Relaxed crystal structures

TlScF4 (P4/mbm), relaxed in r2SCAN+rVV10:
{"group": "P4/mbm", "cell": {"a": 5.445, "c": 6.592}, "sites": [["Tl", "2c", 0, 0.5, 0.5], ["Sc", "2a", 0, 0, 0], ["F", "4g", 0.326, 0.826, 0], ["F", "4e", 0, 0, 0.3004]]}

TlSc2F7 (Cmmm), relaxed in r2SCAN+rVV10:
{"group": "Cmmm", "cell": {"a": 6.509, "b": 10.722, "c": 4.055}, "sites": [["Tl", "2d", 0, 0, 0.5], ["Sc", "4i", 0, 0.3085, 0], ["F", "4j", 0, 0.3012, 0.5], ["F", "2b", 0.5, 0, 0], ["F", "8p", 0.1894, 0.1467, 0]]}

TlScThF8 (Amm2), relaxed in r2SCAN+rVV10:
{"group": "Amm2", "cell": {"a": 3.935, "b": 6.88, "c": 12.689}, "sites": [["Th", "2a", 0, 0, 0], ["Sc", "2a", 0, 0, 0.2954], ["Tl", "2b", 0.5, 0, 0.6693], ["F", "2b", 0.5, 0, 0.2941], ["F", "2b", 0.5, 0, 0.8734], ["F", "4d", 0, 0.1862, 0.1719], ["F", "4d", 0, 0.2154, 0.4012], ["F", "4e", 0.5, 0.1833, 0.0425]]}

TlHg2ScF6 (Pmmm), relaxed in r2SCAN+rVV10:
{"group": "Pmmm", "cell": {"a": 4.007, "b": 6.351, "c": 6.735}, "sites": [["Sc", "1a", 0, 0, 0], ["Tl", "1d", 0.5, 0, 0.5], ["Hg", "2t", 0.5, 0.5, 0.1856], ["F", "1b", 0.5, 0, 0], ["F", "1h", 0.5, 0.5, 0.5], ["F", "4u", 0, 0.2107, 0.2245]]}

Tl3Hg2Sc2F11 (Cmmm), no spin, relaxed in r2SCAN+rVV10:
{"group": "Cmmm", "cell": {"a": 7.942, "b": 12.594, "c": 6.647}, "sites": [["Hg", "4k", 0, 0, 0.1871], ["Tl", "2b", 0.5, 0, 0], ["Tl", "4j", 0, 0.2749, 0.5], ["Sc", "4e", 0.25, 0.25, 0], ["F", "2d", 0, 0, 0.5], ["F", "4i", 0, 0.2243, 0], ["F", "16r", 0.2798, 0.1411, 0.2181]]}

Tl3Hg2Sc2F11 (C2/m), no spin, relaxed in r2SCAN+rVV10:
{"group": "C2/m", "cell": {"a": 12.621, "b": 7.931, "c": 6.653, "beta": 91.7}, "sites": [["Tl", "2a", 0, 0, 0], ["Tl", "4i", 0.2251, 0, 0.5065], ["Hg", "4i", 0.4984, 0, 0.8129], ["Sc", "4e", 0.25, 0.25, 0], ["F", "2d", 0, 0.5, 0.5], ["F", "4i", 0.2741, 0, 0.0309], ["F", "8j", 0.1386, 0.2072, 0.7847], ["F", "8j", 0.1442, 0.2367, 0.2197]]}

TlScAlF7 (P-1), relaxed in r2SCAN+rVV10:
{"group": "P-1", "cell": {"a": 5.241, "b": 5.255, "c": 10.869, "alpha": 74.51, "beta": 76.1, "gamma": 90.11}, "sites": [["Tl", "1d", 0.5, 0, 0], ["Tl", "1c", 0, 0.5, 0], ["Al", "2i", 0.8471, 0.8388, 0.311], ["Sc", "2i", 0.3431, 0.3337, 0.3201], ["F", "2i", 0.038, 0.1434, 0.2881], ["F", "2i", 0.6529, 0.5339, 0.3402], ["F", "2i", 0.1495, 0.6696, 0.2884], ["F", "2i", 0.5452, 0.0054, 0.3402], ["F", "2i", 0.8313, 0.7591, 0.485], ["F", "2i", 0.8776, 0.919, 0.1391], ["F", "2i", 0.4846, 0.4264, 0.1291]]}

TlScAlF7 (P-1), no spin, relaxed in r2SCAN+rVV10:
{"group": "P-1", "cell": {"a": 5.138, "b": 5.276, "c": 10.036, "alpha": 89.22, "beta": 90.12, "gamma": 90.14}, "sites": [["Tl", "2i", 0.2328, 0.7472, 0.0023], ["Al", "2i", 0.7488, 0.7292, 0.3141], ["Sc", "2i", 0.2536, 0.2295, 0.3213], ["F", "2i", 0.9324, 0.0174, 0.278], ["F", "2i", 0.5724, 0.442, 0.356], ["F", "2i", 0.0386, 0.5438, 0.2787], ["F", "2i", 0.4638, 0.9138, 0.3554], ["F", "2i", 0.8542, 0.7504, 0.4853], ["F", "2i", 0.6555, 0.7119, 0.1453], ["F", "2i", 0.3359, 0.2173, 0.1308]]}

TlScAlF7 (P21), relaxed in r2SCAN+rVV10:
{"group": "P2_1", "cell": {"a": 5.158, "b": 5.277, "c": 10.07, "beta": 90.1}, "sites": [["Tl", "2a", 0.2356, 0.755, 0.0015], ["Al", "2a", 0.748, 0.7354, 0.3131], ["Sc", "2a", 0.2523, 0.2357, 0.3208], ["F", "2a", 0.9327, 0.0218, 0.2798], ["F", "2a", 0.5697, 0.4499, 0.3523], ["F", "2a", 0.037, 0.5483, 0.2796], ["F", "2a", 0.464, 0.9216, 0.3522], ["F", "2a", 0.8471, 0.7563, 0.4851], ["F", "2a", 0.6599, 0.7151, 0.144], ["F", "2a", 0.3319, 0.2179, 0.1305]]}

TlScF4 (C2/c), relaxed in r2SCAN+rVV10:
{"group": "I2/a", "cell": {"a": 12.929, "b": 5.241, "c": 5.618, "beta": 96.46}, "sites": [["Tl", "4e", 0.25, 0.525, 0], ["Sc", "4a", 0, 0, 0], ["F", "8f", 0.1433, 0.1288, 0.0765], ["F", "8f", 0.9576, 0.19, 0.2909]]}

TlScAlF7 (Pm), no spin, relaxed in r2SCAN+rVV10:
{"group": "Pm", "cell": {"a": 5.135, "b": 10.105, "c": 5.288, "beta": 90.07}, "sites": [["Tl", "1a", 0.263, 0, 0.755], ["Tl", "1a", 0.7899, 0, 0.2704], ["Al", "2c", 0.7675, 0.3225, 0.728], ["Sc", "2c", 0.2738, 0.316, 0.229], ["F", "2c", 0.9523, 0.2833, 0.0103], ["F", "2c", 0.5888, 0.3578, 0.4424], ["F", "2c", 0.057, 0.2847, 0.5451], ["F", "2c", 0.4838, 0.3568, 0.9172], ["F", "1b", 0.8582, 0.5, 0.7486], ["F", "1b", 0.1436, 0.5, 0.2508], ["F", "2c", 0.6767, 0.151, 0.7044], ["F", "2c", 0.3539, 0.128, 0.2109]]}

TlScAlF7 (Pm), relaxed in r2SCAN+rVV10:
{"group": "Pm", "cell": {"a": 5.135, "b": 10.105, "c": 5.288, "beta": 90.07}, "sites": [["Tl", "1a", 0.263, 0, 0.755], ["Tl", "1a", 0.7899, 0, 0.2704], ["Al", "2c", 0.7675, 0.3225, 0.7281], ["Sc", "2c", 0.2738, 0.316, 0.2291], ["F", "2c", 0.9523, 0.2833, 0.0104], ["F", "2c", 0.5888, 0.3578, 0.4424], ["F", "2c", 0.057, 0.2847, 0.5452], ["F", "2c", 0.4838, 0.3568, 0.9173], ["F", "1b", 0.8582, 0.5, 0.7487], ["F", "1b", 0.1436, 0.5, 0.2508], ["F", "2c", 0.6767, 0.151, 0.7044], ["F", "2c", 0.3539, 0.128, 0.211]]}
